Relaxed structures: amorphous Ge16P15Se35Te34

A learned potential made each cell by melting and quenching, and DFT then relaxed it at 0 K.

A cell of the glass, with its volume free (Ge16P14Se34Te33), relaxed in r2SCAN+rVV10:
97
Lattice="14.6057 0 0 0 14.6057 0 0 0 14.6057" pbc="T T T"
Te 6.784 10.87 0.013
Se 0.053 2.225 0.1
Ge 6.46 0.064 0.163
Se 7.05 2.409 0.27
Te 13.533 13.478 0.491
Se 3.335 2.101 0.748
Te 3.704 9.109 0.74
Ge 0.49 11.434 0.835
Se 13.863 9.372 1.143
P 1.636 3.562 1.151
Se 5.379 5.519 1.216
P 10.833 7.191 1.244
P 13.375 4.959 1.373
P 11.14 4.995 1.508
Ge 5.257 3.216 1.629
P 13.376 2.782 1.96
Se 5.277 14.032 2.138
Te 8.428 7.189 2.163
Te 1.997 7.483 2.182
Se 2.338 11.824 2.291
P 9.711 10.468 2.557
P 0.712 2.73 3.024
Te 1.624 14.194 2.975
Ge 4.25 6.557 3.104
Se 8.767 0.973 3.299
Ge 12.867 9.55 3.326
Se 13.944 5.89 3.419
P 11.363 7.665 3.379
Te 7.765 11.754 3.435
Ge 6.447 0.774 3.712
Se 5.74 8.355 3.712
Se 11.441 11.412 3.758
P 9.482 8.705 3.88
Se 5.465 2.906 3.967
P 0.578 4.332 4.517
Te 14.085 13.784 4.609
Se 10.112 4.528 4.793
Te 0.356 9.58 4.889
Ge 9.409 2.29 5.182
Se 4.032 5.602 5.29
Se 5.826 14.247 5.712
Se 13.692 3.059 5.789
Ge 5.442 7.449 5.907
Te 7.53 10.698 6.039
Te 11.341 0.913 6.121
Te 4.815 11.217 6.255
Ge 11.918 4.566 6.39
Te 12.602 7.067 6.44
Te 2.406 1.284 6.735
Te 9.475 13.526 6.739
Se 7.513 6.585 6.776
Ge 0.687 13.991 6.916
Se 7.776 2.396 6.95
Ge 14.353 10.552 7.234
P 7.35 0.233 7.32
Se 12.168 11.565 7.348
Se 4.31 8.947 7.374
Se 1.645 11.949 7.715
Se 9.465 8.953 8.38
Se 13.797 0.187 8.596
Se 11.216 3.825 8.55
Te 1.075 5.245 8.822
Ge 13.799 7.009 8.762
P 7.588 7.655 8.804
Te 4.044 0.372 8.873
P 10.65 6.011 8.949
Se 0.366 9.079 9.008
Te 4.432 3.745 9.285
Se 4.924 6.315 9.256
Ge 12.369 13.001 9.299
P 9.188 10.605 9.948
Te 10.366 14.596 9.901
Se 6.871 10.71 10.19
Te 8.57 5.813 10.26
Te 14.226 3.485 10.463
Se 12.142 6.776 10.492
Te 2.142 14.471 10.799
Se 7.558 1.934 11.103
Te 6.531 14.124 11.144
Se 3.643 9.45 11.186
Te 12.982 11.272 11.167
Ge 4.465 7.232 11.42
Te 12.162 1.111 11.82
Te 1.728 2.357 11.839
Te 5.518 3.262 11.751
Se 9.609 9.634 11.995
Ge 7.252 9.698 12.332
Te 0.69 7.265 12.697
Se 6.485 7.452 12.702
Te 2.939 5.76 12.987
Se 4.859 14.315 13.009
Ge 2.29 9.264 13.15
Se 1.285 11.378 13.192
Te 11.782 11.983 13.529
Te 10.632 4.417 13.711
Te 10.692 1.644 14.075
Te 8.502 13.045 14.474

A cell of the glass, with its volume free (Ge16P16Se36Te35), relaxed in r2SCAN+rVV10:
103
Lattice="14.6878 0 0 0 14.6878 0 0 0 14.6878" pbc="T T T"
P 0.968 6.121 0.209
P 2.662 9.128 0.199
Se 0.175 0.198 0.303
Se 9.295 0.751 0.455
Se 11.851 5.76 0.504
Te 10.584 3.204 0.622
Te 6.547 4.433 0.667
Te 5.832 13.526 0.959
P 1.249 10.178 1.536
Te 7.969 10.351 1.488
Te 11.951 14.282 1.495
Te 5.604 8.916 1.947
Se 6.625 1.153 2.066
Se 14.644 3.322 2.08
Te 12.018 9.332 2.104
Ge 13.661 7.074 2.188
Se 3.957 3.927 2.65
Te 14.23 13.126 2.619
Se 2.704 11.41 2.785
Se 2.722 0.586 3.134
Te 2.798 6.995 3.059
P 0.882 8.596 3.102
Te 9.465 8.638 3.142
Te 10.302 12.792 3.216
Ge 1.938 2.875 3.313
Ge 4.8 1.79 3.379
Te 6.529 7.535 4.156
Te 12.519 11.432 4.175
Ge 13.879 3.975 4.266
Se 12.96 6.149 4.39
Te 5.042 12.96 4.543
Te 12.253 2.043 4.796
Te 1.259 10.438 4.827
Te 8.37 4.813 5.184
Se 7.033 11.518 5.214
Se 8.946 0.461 5.308
Se 1.258 3.646 5.459
Te 5.105 2.282 5.94
Te 3.091 6.72 5.912
Te 1.063 13.901 5.91
P 10.916 8.526 6.116
Te 4.991 8.746 6.15
Ge 8.24 13.164 6.468
Ge 8.825 2.611 6.585
Ge 9.84 6.379 6.747
Ge 5.075 14.481 6.665
Te 0.019 8.439 6.886
P 9.172 9.765 6.85
Ge 11.188 2.889 7.003
Se 10.132 11.833 7.159
Te 13.969 12.726 7.704
Se 11.596 5.12 7.8
Se 12.291 8.749 7.962
Te 2.881 13.974 8.084
Se 6.737 13.794 8.218
Se 8.236 7.062 8.437
Ge 0.694 10.582 8.364
Te 3.3 11.034 8.484
Te 14.653 4.29 8.59
Se 11.595 1.23 8.685
Se 7.901 2.861 8.753
P 3.292 6.54 8.795
Se 3.631 2.973 8.948
P 9.436 8.956 8.913
Te 1.285 2.078 9.436
P 5.145 5.607 9.67
Se 3.143 8.561 9.844
Ge 9.73 1.936 10.002
Te 1.267 6.061 10.208
Te 7.958 10.375 10.351
Se 11.59 12.14 10.403
Se 0.012 9.804 10.521
P 4.095 4.048 10.965
Te 5.718 7.69 10.964
Se 8.449 0.277 11.136
Se 10.407 3.734 11.401
Ge 13.69 11.722 11.428
Se 0.429 13.662 11.418
Se 5.848 2.728 11.672
Se 13.438 6.767 11.738
Te 10.834 7.032 11.683
Te 7.931 6.142 11.805
Ge 10.047 10.952 11.81
Se 12.012 0.371 12.475
P 3.75 13.633 12.512
Se 2.804 1.079 12.598
Se 14.028 3.235 13.027
Ge 9.787 14.505 13.019
Ge 11.751 2.644 13.053
Se 10.825 9.137 13.144
P 3.043 10.661 13.296
P 5.655 14.498 13.322
P 4.751 1.893 13.55
Ge 13.684 5.476 13.723
Se 1.003 8.076 13.687
Te 5.512 11.055 13.657
Se 9.417 12.265 13.683
P 0.617 13.198 13.667
Se 2.313 4.594 13.788
Se 13.837 11.46 13.807
Te 4.541 5.843 13.973
P 2.701 12.627 14.264
Te 7.734 6.751 14.502

A cell of the glass, with its volume free (Ge16P14Se34Te33), relaxed in r2SCAN+rVV10:
97
Lattice="14.5238 0 0 0 14.5238 0 0 0 14.5238" pbc="T T T"
Se 12.31 0.745 0.082
P 14.091 14.033 0.179
Ge 13.323 10.52 0.328
Se 5.117 14.208 0.522
Te 0.52 8.649 0.807
Ge 0.738 2.65 1.131
P 6.449 3.954 1.054
Te 12.291 5.392 1.146
P 8.345 10.984 1.19
Ge 6.911 0.928 1.288
P 8.285 5.134 1.387
Te 9.985 9.059 1.609
Se 6.218 10.298 1.667
Ge 10.241 3.633 1.826
Te 9.18 14.293 1.841
Ge 12.879 2.331 2.127
Se 12.458 11.673 2.287
Se 1.605 12.241 2.264
P 14.117 13.185 2.271
Te 2.83 3.016 2.623
Te 5.187 6.637 2.559
P 7.711 6.871 2.634
Se 6.459 2.616 2.935
Se 8.506 12.196 3.12
P 0.727 8.832 3.329
Ge 13.378 5.851 3.447
Se 1.194 6.581 3.363
Se 13.836 0.288 3.668
Se 2.913 9.41 3.851
Te 10.057 3.866 4.458
Ge 2.409 11.664 4.505
Se 12.124 7.516 4.558
Te 4.615 12.998 4.648
Ge 1.611 3.409 4.852
Te 13.494 3.659 4.9
Te 8.066 5.773 4.918
Te 10.588 0.367 5.143
Te 6.461 9.483 5.156
Te 7.841 0.418 5.774
Se 2.018 1.333 6.073
Te 2.745 5.396 6.134
Te 8.97 8.763 6.111
Se 11.821 11.527 6.159
Se 1.026 11.992 6.424
P 13.011 6.982 6.617
Se 5.43 2.878 6.691
Se 0.112 8.567 6.91
Te 11.67 1.518 7.355
Te 4.835 13.015 7.44
Ge 5.614 8.972 7.535
Te 9.617 11.18 7.454
Se 8.873 4.272 7.634
Se 5.976 6.584 7.569
Ge 12.81 9.955 7.642
P 3.875 4.032 7.872
Se 11.402 8.022 7.895
Se 3.28 9.089 7.93
P 2.387 2.398 7.97
Ge 2.827 11.428 7.954
Ge 7.195 2.82 8.343
Te 7.925 0.333 8.62
Se 0.37 3.211 8.642
Te 13.011 14.008 8.675
Se 6.838 10.361 9.059
Se 3.076 1.016 9.596
Te 12.43 5.055 9.565
Ge 6.541 5.994 9.808
Se 12.993 10.897 9.838
Te 9.969 3.98 10.238
Se 2.029 11.87 10.176
Se 6.367 3.708 10.444
P 1.41 4.125 10.439
Se 1.795 6.181 10.369
Se 8.643 7.001 10.371
Ge 7.047 8.749 10.806
Te 14.164 8.905 11.008
Se 5.068 7.425 11.082
P 4.104 11.353 11.072
Te 12.313 0.214 11.193
P 2.794 2.623 11.28
Se 5.019 13.415 11.254
Te 10.25 12.99 11.747
Te 12.38 6.884 11.756
Te 8.242 0.362 11.956
P 0.611 2.863 12.011
Se 7.513 9.978 12.754
Te 10.759 4.318 13.023
Ge 6.517 13.018 13.25
Te 3.345 10.697 13.386
Se 14.244 12.239 13.366
Te 8.525 5.945 13.544
Te 11.247 9.471 13.715
Te 1.345 4.415 13.793
Se 7.572 2.496 14.138
Ge 5.551 9.439 14.06
Te 5.15 6.84 14.311
Se 1.479 0.573 14.493

A cell of the glass, with its volume free (Ge16P16Se36Te35), relaxed in r2SCAN+rVV10:
103
Lattice="14.7593 0 0 0 14.7593 0 0 0 14.7593" pbc="T T T"
Ge 12.25 1.029 0.209
P 8.564 6.667 0.636
P 2.129 11.247 0.614
Se 14.12 14.36 0.754
P 10.25 5.183 0.88
Te 5.133 4.976 1.05
Se 14.749 10.606 1.186
Te 6.197 13.991 1.301
Te 11.984 6.855 1.631
P 5.043 9.718 1.553
Te 7.928 2.661 1.843
P 2.856 9.604 1.957
Te 10.658 9.568 1.978
Te 3.996 1.063 2.228
Te 8.177 11.057 2.301
Te 14.159 4.926 2.35
Te 11.677 2.041 2.542
P 7.822 6.174 2.71
P 9.344 4.506 2.83
Se 3.024 6.28 2.77
Te 9.381 0.516 2.946
Te 1.51 2.606 3.013
P 5.517 8.537 3.385
Se 3.068 11.199 3.626
Te 0.713 7.066 3.796
P 8.977 7.758 3.798
Te 6.538 13.293 3.964
P 7.459 9.41 4.073
Te 12.924 12.137 4.115
Te 14.548 14.385 4.189
Te 4.103 14.685 4.713
Se 5.646 3.978 4.807
Ge 3.6 5.206 4.805
P 4.471 9.872 4.832
Te 12.585 7.836 4.943
Te 1.628 3.649 5.538
Se 12.354 5.295 5.506
P 2.859 8.518 5.495
Te 10.772 13.076 5.599
Se 9.063 3.027 5.846
Se 8.684 7.015 5.996
Te 10.314 10.403 6.309
Ge 10.133 5.117 6.433
Te 12.536 2.153 6.457
Se 4.097 6.896 6.458
Ge 14.458 0.368 6.69
P 6.48 1.496 6.979
P 5.3 3.385 6.983
Ge 13.851 8.26 7.199
Se 0.004 10.469 7.296
Se 3.572 11.948 7.28
Ge 2.286 9.893 7.375
Se 7.815 13.123 7.399
Se 1.802 1.047 7.622
Se 0.746 6.643 7.774
Se 6.735 9.376 7.923
P 8.219 2.59 7.979
P 7.039 4.475 7.97
Ge 8.532 10.951 8.147
Se 13.795 13.514 8.273
Se 5.317 0.755 8.841
Se 10.328 4.816 8.805
Ge 4.944 10.698 8.801
Ge 12.041 3.102 8.862
Se 12.292 7.879 8.946
Ge 0.946 14.45 9.358
Se 3.199 9.224 9.515
Ge 6.851 13.8 9.463
Ge 14.03 6.403 9.638
Se 11.494 1.078 9.984
Te 4.99 6.634 10.07
Se 13.758 4.091 10.194
Se 6.496 4.536 10.174
Te 2.729 5.096 10.299
Te 9.847 10.96 10.421
Se 2.265 12.813 10.444
Se 5.841 11.962 10.577
Se 0.372 1.039 11.211
Se 9.275 7.106 11.19
Ge 7.371 1.957 11.34
Se 8.232 14.378 11.28
Se 0.321 7.242 11.617
Te 8.319 9.321 11.956
Se 9.29 3.355 12.106
Ge 11.018 1.804 12.204
Ge 1.105 13.815 12.27
Se 14.095 12.174 12.426
Te 13.041 8.605 12.566
Te 11.194 6.59 12.825
Se 4.756 10.039 12.915
Te 4.687 14.254 12.946
Te 3.857 4.773 12.995
Te 2.245 10.223 13.046
Se 12.82 2.763 13.451
Se 10.571 14.703 13.681
Te 6.067 1.696 13.818
Te 1.666 3.396 13.905
Se 2.404 14.481 14.169
Se 7.288 5.007 14.362
Te 0.178 5.64 14.5
Te 5.117 7.973 14.493
Te 11.076 11.239 14.507
Ge 13.49 12.205 14.707

A cell of the glass, with its volume free (Ge16P14Se34Te33), relaxed in r2SCAN+rVV10:
97
Lattice="14.5862 0 0 0 14.5862 0 0 0 14.5862" pbc="T T T"
Te 1.435 4.207 0.273
Ge 6.772 9.563 0.411
Te 9.872 6.095 0.608
Se 1.886 11.904 0.617
P 13.876 9.084 0.706
Se 1.08 0.283 0.837
P 2.948 9.844 0.826
Te 3.288 2.215 0.882
Te 5.176 4.335 1.447
Se 4.911 10.755 1.399
Te 7.989 2.312 1.505
Te 10.408 1.017 1.606
P 0.544 7.513 1.844
Se 11.894 9.008 1.816
Te 12.996 12.825 1.935
Se 8.274 9.029 2.204
Te 13.478 3.877 2.28
Ge 9.163 4.449 2.519
Se 1.998 9.129 2.759
Te 10.545 11.962 2.907
Te 3.305 5.557 3.016
Se 13.886 7.13 3.676
P 13.165 9.339 3.713
Se 7.221 11.916 3.749
Se 7.66 5.867 3.779
P 6.864 9.636 3.863
Te 11.226 4.194 4.068
Te 10.03 14.396 4.064
Te 2.246 3.243 4.261
Se 3.78 13.946 4.554
Se 10.079 7.882 4.703
Se 0.751 11.587 4.926
Te 14.23 0.894 4.951
P 11.565 9.568 5.22
Ge 5.639 12.717 5.364
Se 8.35 2.409 5.483
P 8.408 9.249 5.469
P 6.242 1.486 5.668
Ge 7.716 4.673 5.823
Te 13.488 12.973 5.999
Ge 2.632 12.503 6.097
Te 1.917 7.153 6.179
Ge 1.408 4.61 6.346
Se 5.404 4.649 6.361
Se 4.468 10.988 6.501
Se 13.625 4.547 6.625
Se 6.987 14.168 6.71
Se 7.037 8.05 6.802
Ge 13.412 2.211 7.051
Se 12.623 8.815 7.127
Te 9.422 11.362 7.144
P 3.46 2.025 7.27
Se 11.09 1.888 7.444
P 5.589 2.666 7.477
Se 9.387 5.173 7.487
Ge 8.871 7.377 8.223
Te 1.627 13.578 8.234
Ge 10.543 9.285 8.288
Se 2.306 3.693 8.369
Ge 2.558 7.435 8.65
Se 1.963 9.742 8.927
Te 3.896 0.323 9.029
Se 4.848 7.143 9.227
Te 10.681 12.934 9.194
Se 8.111 1.496 9.387
Te 14.036 1.443 9.476
P 11.519 1.467 9.658
P 0.065 8.726 9.791
Se 6.692 12.507 10.168
P 7.024 4.913 10.337
P 4.813 5.114 10.283
Se 1.008 6.625 10.253
Ge 8.568 13.949 10.351
Te 7.954 7.302 10.714
Te 10.721 10.089 10.766
Te 11.057 3.54 11.036
Ge 8.804 2.313 11.532
Se 1.334 13.637 11.807
Te 10.747 7.537 11.991
Te 0.054 9.963 11.981
Se 4.062 11.023 12.12
Te 0.772 3.133 12.383
Se 4.055 5.512 12.385
Ge 4.606 7.967 12.413
Ge 6.02 12.362 12.447
Se 8.906 0.129 12.601
Te 6.988 3.843 12.587
Te 12.335 0.427 12.953
Te 13.52 7.653 13.162
Ge 0.313 0.69 13.261
Ge 3.006 12.831 13.272
Se 4.932 14.24 13.485
Te 8.036 11.513 13.858
Te 12.493 12.424 13.864
Se 6.473 7.484 14.045
Se 2.825 7.983 14.252
Te 12.066 4.585 14.506

A cell of the glass, with its volume free (Ge16P16Se36Te35), relaxed in r2SCAN+rVV10:
103
Lattice="14.6852 0 0 0 14.6852 0 0 0 14.6852" pbc="T T T"
P 13.4 11.577 0.007
Te 2.474 14.426 0.048
Te 7.728 11.83 0.167
Te 6.778 0.593 0.364
Te 4.889 6.312 0.41
Se 9.023 4.991 0.51
Ge 11.392 5.045 0.837
Se 1.029 6.496 0.854
P 14.077 9.625 0.856
Te 5.365 10.765 1.089
Ge 9.145 0.059 1.28
Ge 11.601 12.515 1.417
Te 3.012 3.407 1.51
Te 1.802 10.306 1.502
Se 6.327 2.592 1.935
Te 0.504 12.857 1.992
Ge 8.477 3.489 2.271
Se 12.865 14.504 2.295
Se 10.135 1.806 2.509
Te 0.562 2.854 2.526
Te 9.059 12.483 2.755
Te 12.803 10.077 2.903
Te 4.489 12.726 2.883
Se 12.013 4.864 3.142
Te 9.843 8.377 3.214
Te 7.099 8.488 3.476
Se 4.075 5.812 3.788
Te 1.346 8.746 3.96
Ge 10.222 5.989 4.224
Se 8.277 4.589 4.344
Se 0.458 4.563 4.448
Te 7.039 14.255 4.51
Ge 12.885 14.334 4.708
Se 3.407 2.117 4.96
Te 4.081 8.091 4.993
Ge 2.697 4.428 5.222
Te 4.048 11.546 5.34
Te 11.275 12.376 5.345
Se 12.358 1.797 5.545
Te 1.249 10.957 5.658
Te 0.606 14.394 5.672
Se 8.706 0.808 6.067
Te 6.931 7.608 6.091
Te 7.605 11.626 6.291
Te 13.138 9.486 6.51
Te 10.714 6.462 6.764
P 14.225 1.689 6.903
Ge 9.408 13.418 6.912
Te 0.592 7.415 7.009
Ge 4.304 1.835 7.123
Se 5.915 3.578 7.201
Se 12.234 4.539 7.567
Te 2.771 5.377 7.571
Se 5.366 14.461 7.63
Te 8.601 9.365 7.78
Se 13.632 0.38 8.715
Ge 13.777 6.048 8.674
Se 2.718 1.88 8.922
Te 10.277 1.916 8.916
P 8.371 4.47 8.915
P 7.049 2.689 8.962
Ge 12.462 9.858 8.985
Se 2.128 12.707 9.047
Se 6.882 6.26 9.132
Se 5.639 11.115 9.399
Te 10.362 13.757 9.411
Ge 3.729 14.439 9.372
Se 2.754 8.86 9.475
Se 10.344 10.733 9.611
P 12.613 2.08 9.907
Se 0.736 4.959 10.018
Se 14.109 11.203 10.048
Te 12.211 7.525 10.138
Ge 3.386 11.044 10.203
P 8.47 7.055 10.623
Se 5.659 3.113 10.77
Te 7.891 14.125 10.807
P 8.735 4.865 11.058
Se 3.864 5.979 11.222
P 3.956 8.241 11.325
Te 7.184 11.562 11.373
Se 4.469 14.155 11.639
Se 10.812 4.562 11.701
P 12.826 12.223 11.674
Se 1.035 0.873 11.842
Se 12.284 0.908 11.82
Te 14.21 4.43 12.248
Se 0.434 8.523 12.183
P 7.104 3.93 12.332
Se 7.36 7.775 12.425
P 3.153 1.137 12.608
Se 3.108 10.989 12.604
Ge 5.795 5.947 12.686
P 2.58 8.805 12.965
Ge 10.617 2.403 13.115
Se 11.954 10.605 13.055
P 14.6 12.412 13.064
Ge 14.333 6.709 13.553
P 0.164 14.54 13.758
Se 10.538 13.869 14.243
Te 11.917 7.318 14.388
P 2.639 5.266 14.512
Se 12.507 3.18 14.588
